Relaxed structures: I4/mcm Nb5Si3(100) on Fm-3m BaS(100)

2 cells of Nb5Si3(100) on 5 of BaS(100), with [001] along [01-3]; the film is strained by +0.7% and +0.0% in the plane and +0.0% along its normal. The learned potential PET-MAD placed the film on the substrate, for up to three pairs of terminations. DFT then relaxed up to 6 Å on each side of the interface, with the rest of the substrate held and the rest of the film rigid, and the same atoms of each slab alone.

The interface (30 Ba, 60 Nb, 30 S and 36 Si atoms), relaxed in r2SCAN+rVV10:
156
Lattice="4.517 9.034 0 -9.034 4.517 0 0 0 46.08" pbc="T T F"
Ba -2.255 2.259 6.927
S -9.032 4.519 6.933
S -4.515 4.519 6.933
S 0.002 4.519 6.933
Ba -6.772 6.776 6.927
Ba -2.255 6.776 6.927
Ba 2.262 6.776 6.927
S -4.515 9.036 6.933
S 0.002 9.036 6.933
Ba -2.255 11.293 6.927
S -2.257 2.264 10.059
Ba -9.03 4.521 10.067
Ba -4.513 4.521 10.067
Ba 0.004 4.521 10.067
S -6.774 6.781 10.059
S -2.257 6.781 10.059
S 2.26 6.781 10.059
Ba -4.513 9.038 10.067
Ba 0.004 9.038 10.067
S -2.257 11.298 10.059
S 0 0 13.276
Ba -2.259 2.259 13.276
S -4.517 4.517 13.276
S 0 4.517 13.276
Ba -6.775 6.776 13.276
Ba -2.259 6.776 13.276
Ba 2.259 6.776 13.276
S -4.517 9.034 13.276
S 0 9.034 13.276
Ba -2.258 11.293 13.276
Ba 0 0 16.47
S -2.259 2.259 16.47
Ba -4.517 4.517 16.47
Ba 0 4.517 16.47
S -6.775 6.776 16.47
S -2.259 6.776 16.47
S 2.259 6.776 16.47
Ba -4.517 9.034 16.47
Ba 0 9.034 16.47
S -2.258 11.293 16.47
Ba -2.261 2.261 19.609
S -4.476 4.496 19.592
Ba -2.288 6.777 19.647
Ba 2.224 6.781 19.644
S -4.492 9.062 19.626
Ba -2.298 11.314 19.607
S -0.035 0.052 19.66
S -0.061 4.513 19.733
Ba -6.748 6.806 19.696
S -0.036 9.048 19.671
Ba -4.638 4.393 22.732
S -6.307 6.854 22.741
S 2.045 6.887 22.73
S -2.285 11.329 22.724
Ba 4.44 8.899 22.865
Ba -0.094 9.107 22.868
Ba -4.572 9.348 22.886
Ba 0.242 4.397 23.032
S -2.328 2.518 23.636
S -2.518 6.388 23.746
Nb -4.585 6.913 25.211
Nb 1.708 6.782 25.267
Nb -2.195 11.393 25.28
Nb -0.663 2.094 25.442
Si -5.984 9.073 25.832
Si -4.761 11.313 25.835
Si -8.157 4.542 25.883
Nb -2.537 4.573 25.892
Si -7.148 6.827 25.862
Nb -3.704 2.289 25.977
Nb -1.371 6.871 25.971
Nb -0.262 9.092 26.18
Nb 0.523 4.459 26.721
Nb -5.64 4.725 26.668
Nb -3.412 9.193 26.712
Nb 2.849 8.87 26.752
Si -3.46 6.441 27.558
Si -1.67 2.741 27.655
Si 0.653 7.142 27.655
Si -1.22 11.012 27.668
Nb 0.688 1.508 28.131
Nb 3.001 6.015 28.102
Nb -5.837 7.601 28.099
Nb -3.562 12.123 28.125
Nb -1.305 5.36 28.74
Nb -3.814 3.813 28.75
Nb -1.527 8.295 28.77
Nb 0.946 9.874 28.781
Si 1.044 4.185 29.294
Si -6.156 4.955 29.278
Si 3.301 8.683 29.313
Si -3.876 9.475 29.294
Nb -1.135 2.456 30.203
Nb -3.957 6.686 30.171
Nb 1.124 6.967 30.209
Nb -1.697 11.201 30.216
Si -3.678 2.311 30.959
Nb -8.195 4.567 30.959
Si -2.549 4.568 30.958
Nb -7.067 6.826 30.959
Si -1.419 6.828 30.959
Nb -5.937 9.084 30.959
Si -0.291 9.085 30.958
Nb -4.808 11.343 30.959
Nb -5.09 4.426 31.724
Nb -0.011 4.71 31.723
Nb -2.831 8.943 31.724
Nb 2.248 9.227 31.723
Si -0.082 1.919 32.607
Si 2.177 6.436 32.607
Si -5.016 7.213 32.607
Si -2.758 11.73 32.607
Nb -2.421 3.092 33.157
Nb -2.676 6.043 33.156
Nb -0.163 7.609 33.157
Nb -0.418 10.56 33.156
Nb 1.84 3.784 33.775
Nb -6.939 5.349 33.774
Nb 4.098 8.301 33.775
Nb -4.68 9.866 33.774
Si -4.596 4.179 34.299
Si -0.502 4.955 34.299
Si -2.338 8.696 34.299
Si 1.757 9.472 34.299
Nb -0.589 2.178 35.186
Nb 1.67 6.695 35.186
Nb -4.507 6.958 35.188
Nb -2.249 11.475 35.188
Nb -3.678 2.31 35.94
Nb -2.55 4.569 35.939
Nb -1.419 6.827 35.94
Nb -0.292 9.086 35.939
Si -8.195 4.567 35.996
Si -7.064 6.826 35.996
Si -5.937 9.084 35.996
Si -4.806 11.343 35.996
Nb 0.517 4.445 36.672
Nb -5.614 4.689 36.672
Nb 2.776 8.962 36.672
Nb -3.355 9.206 36.672
Si -1.681 2.724 37.642
Si 0.578 7.241 37.642
Si -3.41 6.414 37.65
Si -1.152 10.931 37.65
Nb 0.649 1.558 38.18
Nb 2.907 6.074 38.18
Nb -5.746 7.578 38.179
Nb -3.487 12.095 38.179
Nb -3.931 3.86 38.6
Nb -1.156 5.287 38.601
Nb -1.673 8.377 38.6
Nb 1.103 9.804 38.601
Si 1.148 4.132 39.206
Si -6.241 5.006 39.206
Si 3.406 8.649 39.206
Si -3.983 9.523 39.206

The strained slab of I4/mcm Nb5Si3(100) alone (60 Nb and 36 Si atoms), relaxed in r2SCAN+rVV10:
96
Lattice="4.517 9.034 0 -9.034 4.517 0 0 0 26.88" pbc="T T F"
Nb -0.669 2.235 6.508
Nb 1.59 6.752 6.508
Nb -4.462 6.954 6.508
Nb -2.204 11.471 6.508
Si -8.212 4.594 6.954
Si -7.082 6.853 6.955
Si -5.953 9.111 6.954
Si -4.824 11.37 6.955
Nb -3.695 2.336 7.204
Nb -2.565 4.595 7.204
Nb -1.436 6.853 7.204
Nb -0.307 9.112 7.204
Nb 0.549 4.449 7.834
Nb -5.681 4.74 7.834
Nb 2.808 8.966 7.834
Nb -3.422 9.258 7.834
Si -1.638 2.72 8.802
Si -3.493 6.47 8.802
Si 0.62 7.237 8.802
Si -1.234 10.987 8.802
Nb 0.706 1.547 9.235
Nb 2.965 6.064 9.235
Nb -5.837 7.642 9.235
Nb -3.579 12.159 9.235
Nb -3.808 3.804 9.922
Nb -1.323 5.385 9.923
Nb -1.55 8.321 9.922
Nb 0.935 9.902 9.923
Si 1.028 4.209 10.423
Si -6.16 4.98 10.423
Si 3.287 8.726 10.423
Si -3.901 9.497 10.423
Nb -3.985 6.716 11.35
Nb -1.727 11.233 11.35
Nb -1.146 2.473 11.35
Nb 1.112 6.99 11.35
Si -3.694 2.337 12.101
Nb -8.212 4.593 12.101
Si -2.566 4.595 12.1
Nb -7.083 6.852 12.101
Si -1.436 6.854 12.101
Nb -5.953 9.111 12.101
Si -0.307 9.111 12.1
Nb -4.825 11.369 12.101
Nb -5.106 4.452 12.866
Nb -0.027 4.737 12.865
Nb -2.848 8.969 12.866
Nb 2.231 9.254 12.865
Si -0.098 1.945 13.749
Si 2.16 6.462 13.749
Si -5.033 7.239 13.749
Si -2.774 11.756 13.749
Nb -2.438 3.118 14.299
Nb -2.693 6.069 14.298
Nb -0.179 7.635 14.299
Nb -0.434 10.586 14.298
Nb 1.823 3.81 14.917
Nb -6.955 5.375 14.917
Nb 4.082 8.327 14.917
Nb -4.697 9.892 14.917
Si -4.613 4.205 15.442
Si -0.518 4.981 15.442
Si -2.354 8.722 15.442
Si 1.74 9.498 15.442
Nb -0.605 2.204 16.328
Nb 1.653 6.721 16.328
Nb -4.524 6.984 16.33
Nb -2.265 11.501 16.33
Nb -3.694 2.336 17.082
Si -8.212 4.593 17.138
Nb -2.567 4.595 17.081
Si -7.081 6.852 17.138
Nb -1.436 6.853 17.082
Si -5.953 9.11 17.138
Nb -0.308 9.112 17.081
Si -4.822 11.369 17.138
Nb 0.501 4.471 17.814
Nb -5.631 4.715 17.814
Nb 2.759 8.988 17.814
Nb -3.372 9.232 17.814
Si -1.697 2.75 18.785
Si -3.427 6.44 18.792
Si 0.561 7.267 18.785
Si -1.168 10.957 18.792
Nb 0.632 1.584 19.322
Nb 2.89 6.101 19.322
Nb -5.762 7.604 19.321
Nb -3.504 12.121 19.321
Nb -3.948 3.886 19.742
Nb -1.172 5.314 19.743
Nb -1.689 8.403 19.742
Nb 1.086 9.831 19.743
Si 1.131 4.159 20.348
Si -6.258 5.032 20.348
Si 3.39 8.676 20.348
Si -3.999 9.55 20.348

The interface (30 Ba, 60 Nb, 30 S and 36 Si atoms), relaxed in r2SCAN+rVV10:
156
Lattice="4.517 9.034 0 -9.034 4.517 0 0 0 46.08" pbc="T T F"
Ba -2.255 2.259 6.752
S -9.032 4.519 6.758
S -4.515 4.519 6.758
S 0.002 4.519 6.758
Ba -6.772 6.776 6.752
Ba -2.255 6.776 6.752
Ba 2.262 6.776 6.752
S -4.515 9.036 6.758
S 0.002 9.036 6.758
Ba -2.255 11.293 6.752
S -2.257 2.264 9.884
Ba -9.03 4.521 9.892
Ba -4.513 4.521 9.892
Ba 0.004 4.521 9.892
S -6.774 6.781 9.884
S -2.257 6.781 9.884
S 2.26 6.781 9.884
Ba -4.513 9.038 9.892
Ba 0.004 9.038 9.892
S -2.257 11.298 9.884
S 0 0 13.101
Ba -2.259 2.259 13.101
S -4.517 4.517 13.101
S 0 4.517 13.101
Ba -6.775 6.776 13.101
Ba -2.259 6.776 13.101
Ba 2.259 6.776 13.101
S -4.517 9.034 13.101
S 0 9.034 13.101
Ba -2.258 11.293 13.101
Ba 0 0 16.295
S -2.259 2.259 16.295
Ba -4.517 4.517 16.295
Ba 0 4.517 16.295
S -6.775 6.776 16.295
S -2.259 6.776 16.295
S 2.259 6.776 16.295
Ba -4.517 9.034 16.295
Ba 0 9.034 16.295
S -2.258 11.293 16.295
S -4.514 4.516 19.42
S -4.521 9.042 19.42
Ba -2.189 2.217 19.452
Ba -6.814 6.76 19.503
Ba -2.221 6.799 19.503
Ba 2.187 6.824 19.451
Ba -2.259 11.296 19.477
S -0.001 4.521 19.554
S -0.055 9.084 19.552
S -4.463 13.508 19.553
Ba -4.189 4.407 22.449
Ba -4.848 9.158 22.449
S -2.088 2.249 22.463
S 2.085 6.799 22.463
S -6.522 6.529 22.73
S -2.515 7.038 22.73
Ba 0.092 9.019 22.939
Ba 4.423 9.064 22.938
Ba -0.002 4.525 23.144
S -2.259 11.301 23.072
Nb -5.864 6.086 25.107
Nb -3.173 7.485 25.107
Nb -5.636 3.057 25.219
Nb -3.401 10.514 25.219
Si -3.355 1.98 25.738
Si 3.352 7.074 25.739
Si 0.995 2.594 25.846
Si -0.997 6.461 25.845
Nb -3.145 4.667 26.525
Nb -5.893 8.905 26.526
Nb -8.198 4.375 26.587
Nb -0.839 9.197 26.586
Nb 2.257 9.044 27.221
Nb -1.172 2.276 27.276
Nb -0.001 4.527 27.315
Si -5.666 4.561 27.322
Si -4.519 6.786 27.297
Nb 1.169 6.78 27.276
Si -3.371 9.011 27.322
Si -2.26 11.303 27.374
Nb -4.288 2.454 28.173
Nb -7.013 6.639 28.187
Nb -2.023 6.933 28.186
Nb -4.748 11.118 28.174
Si -0.242 0.405 28.961
Si -2.052 4.141 28.956
Si 2.05 4.915 28.957
Si 0.239 8.65 28.96
Nb -6.918 3.754 29.543
Nb -4.392 5.312 29.522
Nb -4.645 8.259 29.522
Nb -2.119 9.817 29.543
Nb -2.389 1.484 30.136
Nb 0.113 3.058 30.135
Nb -0.116 5.997 30.134
Nb 2.386 7.572 30.137
Si -4.726 2.657 30.7
Si -6.569 6.396 30.702
Si -2.468 7.174 30.7
Si -4.31 10.913 30.702
Nb -2.541 4.386 31.584
Nb -8.755 4.669 31.586
Nb -0.283 8.903 31.584
Nb -6.496 9.186 31.586
Si -1.131 2.269 32.349
Si 1.128 6.787 32.349
Nb -5.648 4.527 32.351
Si -0.001 4.529 32.35
Nb -4.518 6.785 32.35
Nb -3.389 9.044 32.351
Si 2.258 9.046 32.35
Nb -2.26 11.302 32.35
Nb -3.671 2.127 33.115
Nb -1.413 6.644 33.115
Nb -7.626 6.928 33.114
Nb -5.368 11.445 33.114
Si -7.697 4.137 33.999
Si -3.598 4.914 33.998
Si -5.439 8.654 33.999
Si -1.339 9.431 33.998
Nb -1.003 0.797 34.559
Nb -1.254 3.745 34.56
Nb 1.255 5.315 34.559
Nb 1.004 8.262 34.56
Nb -5.506 3.047 35.144
Nb -5.785 6.009 35.142
Nb -3.248 7.564 35.144
Nb -3.526 10.526 35.142
Si -3.177 1.882 35.745
Si 0.919 2.657 35.743
Si -0.919 6.399 35.745
Si 3.178 7.174 35.743
Nb -8.16 4.377 36.52
Nb -3.133 4.686 36.52
Nb -5.902 8.894 36.52
Nb -0.874 9.203 36.52
Si -5.645 4.53 37.295
Si -4.517 6.788 37.293
Si -3.386 9.047 37.295
Si -2.259 11.306 37.293
Nb -1.129 2.27 37.413
Nb 0.002 4.527 37.41
Nb 1.129 6.787 37.413
Nb 2.26 9.044 37.41
Nb -4.267 2.429 38.172
Nb -7.024 6.63 38.173
Nb -2.009 6.946 38.172
Nb -4.765 11.147 38.173
Si -0.079 0.333 38.943
Si -2.183 4.207 38.941
Si 2.18 4.85 38.943
Si 0.075 8.724 38.941
Nb -6.858 3.72 39.385
Nb -4.434 5.336 39.384
Nb -4.6 8.237 39.385
Nb -2.176 9.853 39.384

The strained slab of I4/mcm Nb5Si3(100) alone (60 Nb and 36 Si atoms), relaxed in r2SCAN+rVV10:
96
Lattice="4.517 9.034 0 -9.034 4.517 0 0 0 28" pbc="T T F"
Nb -5.527 3.056 6.949
Nb -5.769 5.998 6.95
Nb -3.269 7.573 6.949
Nb -3.51 10.516 6.95
Si -3.295 1.938 7.413
Si 1.032 2.599 7.414
Si -1.036 6.455 7.413
Si 3.291 7.116 7.414
Nb -8.171 4.378 8.155
Nb -3.125 4.677 8.155
Nb -5.912 8.896 8.155
Nb -0.866 9.194 8.155
Nb -1.132 2.269 8.929
Nb -0.001 4.527 8.931
Nb 1.127 6.786 8.929
Nb 2.257 9.044 8.931
Si -5.648 4.527 9.03
Si -4.519 6.786 9.029
Si -3.39 9.044 9.03
Si -2.261 11.303 9.029
Nb -4.278 2.43 9.82
Nb -7.018 6.624 9.821
Nb -2.019 6.947 9.82
Nb -4.76 11.141 9.821
Si -0.211 0.398 10.594
Si -2.051 4.141 10.594
Si 2.047 4.915 10.594
Si 0.207 8.658 10.594
Nb -6.915 3.748 11.197
Nb -4.382 5.306 11.197
Nb -4.657 8.265 11.197
Nb -2.123 9.823 11.197
Nb -2.374 1.478 11.778
Nb 0.112 3.058 11.778
Nb -0.116 5.995 11.778
Nb 2.37 7.575 11.778
Si -4.727 2.656 12.35
Si -6.57 6.395 12.352
Si -2.469 7.173 12.35
Si -4.312 10.912 12.352
Nb -2.542 4.385 13.235
Nb -8.756 4.668 13.236
Nb -0.284 8.902 13.235
Nb -6.497 9.185 13.236
Si -1.132 2.269 13.999
Nb -5.649 4.526 14.001
Si -0.002 4.529 14
Nb -4.519 6.785 14
Si 1.127 6.786 13.999
Nb -3.391 9.043 14.001
Si 2.257 9.046 14
Nb -2.261 11.302 14
Nb -3.672 2.126 14.765
Nb -1.414 6.643 14.765
Nb -7.628 6.928 14.764
Nb -5.369 11.444 14.764
Si -7.698 4.136 15.649
Si -3.599 4.913 15.649
Si -5.44 8.653 15.649
Si -1.34 9.43 15.649
Nb -1.004 0.797 16.209
Nb -1.256 3.744 16.21
Nb 1.254 5.314 16.209
Nb 1.003 8.261 16.21
Nb -5.508 3.046 16.794
Nb -5.786 6.008 16.792
Nb -3.249 7.563 16.794
Nb -3.528 10.525 16.792
Si -3.178 1.881 17.395
Si 0.918 2.656 17.394
Si -0.92 6.398 17.395
Si 3.177 7.173 17.394
Nb -8.161 4.376 18.17
Nb -3.134 4.685 18.17
Nb -5.903 8.893 18.17
Nb -0.875 9.202 18.17
Si -5.646 4.529 18.945
Si -4.519 6.788 18.943
Si -3.388 9.046 18.945
Si -2.26 11.305 18.943
Nb -1.131 2.269 19.063
Nb 0 4.526 19.061
Nb 1.128 6.786 19.063
Nb 2.259 9.043 19.061
Nb -4.269 2.428 19.822
Nb -7.025 6.629 19.823
Nb -2.01 6.945 19.822
Nb -4.767 11.146 19.823
Si -0.08 0.332 20.594
Si -2.185 4.206 20.591
Si 2.179 4.849 20.594
Si 0.074 8.723 20.591
Nb -6.86 3.719 21.035
Nb -4.435 5.335 21.034
Nb -4.601 8.236 21.035
Nb -2.177 9.852 21.034

The interface (30 Ba, 60 Nb, 30 S and 36 Si atoms), relaxed in r2SCAN+rVV10:
156
Lattice="4.517 9.034 0 -9.034 4.517 0 0 0 46.08" pbc="T T F"
Ba -2.255 2.259 6.976
S -9.032 4.519 6.982
S -4.515 4.519 6.982
S 0.002 4.519 6.982
Ba -6.772 6.776 6.976
Ba -2.255 6.776 6.976
Ba 2.262 6.776 6.976
S -4.515 9.036 6.982
S 0.002 9.036 6.982
Ba -2.255 11.293 6.976
S -2.257 2.264 10.107
Ba -9.03 4.521 10.116
Ba -4.513 4.521 10.116
Ba 0.004 4.521 10.116
S -6.774 6.781 10.107
S -2.257 6.781 10.107
S 2.26 6.781 10.107
Ba -4.513 9.038 10.116
Ba 0.004 9.038 10.116
S -2.257 11.298 10.107
S 0 0 13.324
Ba -2.259 2.259 13.324
S -4.517 4.517 13.324
S 0 4.517 13.324
Ba -6.775 6.776 13.324
Ba -2.259 6.776 13.324
Ba 2.259 6.776 13.324
S -4.517 9.034 13.324
S 0 9.034 13.324
Ba -2.258 11.293 13.324
Ba 0 0 16.518
S -2.259 2.259 16.518
Ba -4.517 4.517 16.518
Ba 0 4.517 16.518
S -6.775 6.776 16.518
S -2.259 6.776 16.518
S 2.259 6.776 16.518
Ba -4.517 9.034 16.518
Ba 0 9.034 16.518
S -2.258 11.293 16.518
Ba -2.281 11.265 19.603
S -4.519 4.55 19.67
Ba -6.807 6.772 19.705
Ba -2.281 6.831 19.668
Ba 2.239 6.798 19.741
S -4.618 9.023 19.715
S 0.031 9.015 19.706
S 4.504 9.035 19.722
Ba -2.255 2.227 19.758
S 0.002 4.531 19.754
S -2.27 11.282 22.521
S -2.403 6.897 22.732
Ba -4.515 4.394 22.8
Ba -0.308 4.619 22.92
S -2.073 2.074 22.959
Ba -8.87 4.451 23.006
Ba -0.031 9.109 23.008
Ba -4.626 9.152 22.979
S -6.964 6.959 23.41
S 2.002 6.772 23.533
Si -1.956 7.193 25.071
Si -5.675 6.406 25.277
Si -3.513 11.055 25.342
Si -4.247 2.635 25.457
Nb -1.798 1.692 25.671
Nb 0.882 3.051 25.845
Nb 3.117 7.538 25.787
Nb 0.492 6.127 25.883
Nb -6.282 3.834 26.436
Nb -3.674 5.245 26.392
Nb -3.987 8.307 26.42
Nb -1.466 9.797 26.381
Si -8.711 4.981 26.804
Si 0.959 8.732 26.85
Si -1.289 4.183 26.856
Si -6.326 9.487 26.878
Nb -6.417 6.684 27.762
Nb -1.294 6.934 27.775
Nb -3.524 2.437 27.895
Nb -4.148 11.211 27.883
Si -3.842 6.806 28.532
Si -1.585 11.33 28.548
Nb -0.461 2.314 28.577
Si -4.971 4.564 28.555
Nb 0.685 4.564 28.577
Nb 1.809 6.828 28.561
Si -2.716 9.065 28.552
Nb 2.933 9.084 28.574
Nb -7.532 4.43 29.314
Nb -2.416 4.702 29.34
Nb -5.263 8.932 29.333
Nb -0.173 9.206 29.316
Si -2.498 1.908 30.24
Si -0.244 6.443 30.202
Si -7.435 7.203 30.208
Si -5.193 11.726 30.235
Nb -4.844 3.085 30.753
Nb -5.099 6.035 30.753
Nb -2.585 7.602 30.753
Nb -2.84 10.552 30.753
Nb -0.328 0.825 31.371
Nb -0.583 3.777 31.371
Nb 1.931 5.342 31.371
Nb 1.676 8.294 31.371
Si -7.022 4.171 31.921
Si -2.921 4.949 31.919
Si -4.764 8.688 31.921
Si -0.663 9.466 31.919
Nb -2.995 2.16 32.804
Nb -0.736 6.678 32.804
Nb -6.95 6.96 32.805
Nb -4.691 11.477 32.805
Si -0.454 2.304 33.569
Nb -4.972 4.56 33.569
Si 0.674 4.561 33.569
Nb -3.843 6.819 33.57
Si 1.804 6.821 33.569
Nb -2.713 9.077 33.569
Si 2.933 9.078 33.569
Nb -1.585 11.336 33.57
Nb -1.866 4.419 34.334
Nb -8.08 4.703 34.334
Nb 0.392 8.936 34.334
Nb -5.821 9.22 34.334
Si -4.06 2.69 35.228
Si -5.885 6.425 35.229
Si -1.802 7.207 35.228
Si -3.626 10.942 35.229
Nb -1.709 1.519 35.743
Nb 0.804 3.087 35.742
Nb 0.55 6.036 35.743
Nb 3.063 7.604 35.742
Nb -6.215 3.772 36.429
Nb -3.726 5.35 36.428
Nb -3.956 8.289 36.429
Nb -1.468 9.867 36.428
Si -1.369 4.172 36.874
Si -8.568 4.952 36.874
Si 0.889 8.689 36.874
Si -6.309 9.469 36.874
Nb -3.566 2.449 37.812
Nb -6.367 6.675 37.815
Nb -1.307 6.966 37.812
Nb -4.109 11.192 37.815
Nb -0.45 2.306 38.5
Nb 0.678 4.563 38.499
Nb 1.808 6.823 38.5
Nb 2.937 9.08 38.499
Si -4.969 4.561 38.725
Si -3.837 6.821 38.725
Si -2.71 9.078 38.725
Si -1.578 11.338 38.725
Nb -7.614 4.473 39.147
Nb -2.324 4.65 39.146
Nb -5.355 8.99 39.147
Nb -0.066 9.167 39.146

The strained slab of I4/mcm Nb5Si3(100) alone (60 Nb and 36 Si atoms), relaxed in r2SCAN+rVV10:
96
Lattice="4.517 9.034 0 -9.034 4.517 0 0 0 26.88" pbc="T T F"
Si -4.178 2.749 6.471
Si -5.819 6.392 6.47
Si -1.92 7.266 6.471
Si -3.56 10.909 6.47
Nb -1.865 1.592 7.145
Nb 0.9 3.033 7.145
Nb 0.394 6.109 7.145
Nb 3.159 7.55 7.145
Nb -6.295 3.807 7.497
Nb -3.703 5.334 7.496
Nb -4.037 8.324 7.497
Nb -1.445 9.851 7.496
Si -1.348 4.157 8.102
Si -8.651 4.985 8.106
Si 0.911 8.674 8.102
Si -6.393 9.502 8.106
Nb -3.54 2.429 9.029
Nb -6.458 6.711 9.028
Nb -1.282 6.946 9.029
Nb -4.199 11.228 9.028
Si -4.999 4.57 9.705
Si -3.87 6.829 9.705
Si -2.74 9.087 9.705
Si -1.611 11.346 9.705
Nb -0.483 2.313 9.809
Nb 0.646 4.57 9.81
Nb 1.776 6.83 9.809
Nb 2.904 9.087 9.81
Nb -7.53 4.424 10.543
Nb -2.468 4.716 10.541
Nb -5.271 8.941 10.543
Nb -0.21 9.233 10.541
Si -2.536 1.927 11.435
Si -0.277 6.444 11.435
Si -7.463 7.213 11.435
Si -5.205 11.73 11.435
Nb -4.872 3.095 11.959
Nb -5.127 6.046 11.958
Nb -2.613 7.612 11.959
Nb -2.868 10.563 11.958
Nb -0.355 0.835 12.577
Nb -0.611 3.788 12.577
Nb 1.903 5.352 12.577
Nb 1.648 8.305 12.577
Si -7.05 4.181 13.127
Si -2.949 4.959 13.125
Si -4.792 8.698 13.127
Si -0.691 9.476 13.125
Nb -3.023 2.171 14.009
Nb -0.764 6.688 14.009
Nb -6.977 6.971 14.011
Nb -4.719 11.488 14.011
Si -0.482 2.315 14.775
Nb -4.999 4.571 14.775
Si 0.646 4.572 14.774
Nb -3.871 6.83 14.776
Si 1.777 6.832 14.775
Nb -2.741 9.088 14.775
Si 2.905 9.089 14.774
Nb -1.612 11.347 14.776
Nb -1.894 4.429 15.54
Nb -8.108 4.714 15.539
Nb 0.365 8.947 15.54
Nb -5.849 9.231 15.539
Si -4.088 2.7 16.433
Si -5.912 6.436 16.435
Si -1.83 7.217 16.433
Si -3.654 10.953 16.435
Nb -1.736 1.53 16.949
Nb 0.776 3.098 16.948
Nb 0.522 6.047 16.949
Nb 3.035 7.615 16.948
Nb -6.242 3.782 17.635
Nb -3.754 5.361 17.634
Nb -3.984 8.299 17.635
Nb -1.495 9.878 17.634
Si -1.397 4.183 18.079
Si -8.596 4.962 18.08
Si 0.862 8.7 18.079
Si -6.337 9.479 18.08
Nb -3.594 2.46 19.018
Nb -6.395 6.686 19.021
Nb -1.335 6.977 19.018
Nb -4.136 11.203 19.021
Nb -0.478 2.317 19.706
Nb 0.65 4.574 19.705
Nb 1.78 6.834 19.706
Nb 2.909 9.091 19.705
Si -4.997 4.571 19.93
Si -3.865 6.831 19.931
Si -2.738 9.088 19.93
Si -1.606 11.348 19.931
Nb -7.641 4.483 20.352
Nb -2.352 4.66 20.351
Nb -5.383 9 20.352
Nb -0.094 9.177 20.351
